Relaxed surfaces of Re2SiAl3 (P4mm)

Miller indices refer to the conventional cell with roughly a = 3.2 Å, c = 8.1 Å. A slab's termination, or an adsorbate's site, needn't be the most stable one. Unless it was free, the lattice is the bulk crystal's, which may come from another functional.

A (001) slab (6 Al, 4 Re and 2 Si atoms), relaxed in r2SCAN with the first 4 atoms held:
12
Lattice="3.1816 0 0 0 3.1816 0 0 0 29.512" pbc="T T F"
Re 1.591 1.591 12.66
Al 0 0 14.019
Al 1.591 1.591 15.493
Re 0 0 16.938
Al 1.591 1.591 7.437
Re 0 0 8.736
Si 1.591 1.591 10.024
Al 0 0 11.382
Si 1.591 1.591 18.159
Al 0 0 19.526
Re 1.591 1.591 20.856
Al 0 0 22.114
